Relaxed structures from a DFT study of BF3 adsorbed on bare amorphous InGaZnO4

They can include metastable forms and reference structures, such as a clean host or a free molecule. Learned potentials proposed many of the starting structures, and made any amorphous part.

A slab (BF3Ga12H6In12O51Zn12), relaxed in r2SCAN+rVV10 with the first 49 atoms held:
97
Lattice="10.829 0 0 0.3179 10.7511 0 0 0 28" pbc="T T F"
H 6.159 1.301 5.038
H 9.985 6.903 5
O 6.706 1.677 5.732
H 1.831 8.44 5.737
O 10.09 6.826 5.95
H 6.772 5.285 6.134
O 8.868 9.608 6.05
O 2.513 8.651 6.381
H 3.297 10.146 6.561
Zn 3.717 7.121 6.902
Zn 6.086 3.032 7.03
O 6.423 4.947 6.963
O 2.601 5.678 7.016
In 7.698 0.346 7.124
Zn 0.766 6.134 7.088
Ga 9.493 8.29 7.071
O 3.888 10.652 7.162
O 5.386 7.717 7.442
O 4.489 2.702 8.114
O 0.259 7.92 8.051
O 1.716 3.176 8.243
Zn 1.709 9.127 8.236
Ga 4.83 9.322 8.173
O 7.258 2.042 8.269
In 2.622 1.39 8.402
H 9.552 5.044 8.396
O 10.501 5.272 8.447
O 8.415 7.617 8.45
O 6.345 10.305 8.376
In 3.377 4.463 8.578
In 6.727 6.307 8.645
O 9.246 10.389 8.787
O 0.994 0.127 8.881
O 3.435 8.629 9.243
In 5.629 1.426 9.6
O 8.09 4.944 9.619
O 4.987 5.459 9.582
Ga 10.218 0.599 9.681
O 9.913 2.411 9.734
Zn 8.079 2.971 9.749
In 10.23 7.105 9.838
In 7.68 9.351 9.783
In 0.573 3.853 9.89
O 3.678 0.929 10.12
O 2.184 5.177 10.183
Zn 4.381 7.154 10.381
O 6.287 7.765 10.385
O 6.467 2.804 10.964
Zn 2.419 8.977 10.968
O 6.571 0.07 10.993
O 0.614 8.411 10.992
O 10.436 5.517 11.195
O 8.842 8.285 11.165
Zn 5.69 4.559 11.298
O 1.492 2.473 11.42
Ga 8.698 4.988 11.425
O 9.967 0.286 11.523
Ga 2.902 1.258 11.766
O 3.221 7.296 11.91
Ga 7.119 7.513 12.118
Ga 10.212 9.245 12.085
In 2.339 5.386 12.233
O 7.15 5.656 12.157
O 9.019 3.4 12.31
O 2.887 10.267 12.296
In 10.656 2.001 12.627
In 6.417 1.171 12.663
O 4.384 1.752 12.745
O 4.271 4.641 12.688
O 5.786 8.392 13.227
Zn 3.909 8.411 13.364
O 8.335 7.848 13.536
Ga 4.717 3.259 13.773
O 6.546 2.899 13.946
O 1.255 4.688 13.859
O 10.613 9.605 13.863
O 1.368 1.489 14.016
Ga 8.295 3.414 14.052
Zn 2.304 10.509 14.198
O 7.471 10.65 14.207
O 9.419 1.98 14.42
Zn 9.018 0.147 14.455
Ga 7.015 8.905 14.527
O 2.571 8.718 14.694
O 8.888 4.993 14.808
Zn 0.811 8.19 14.782
Ga 8.598 6.852 15.084
F 3.991 0.502 15.185
Ga 10.781 5.145 15.163
O 3.852 2.91 15.348
In 1.746 2.981 15.35
O 10.455 6.937 15.432
O 7.4 7.878 15.979
B 4.007 1.622 16.074
O 0.496 4.042 16.451
F 2.742 1.527 16.797
F 5.077 1.583 16.884
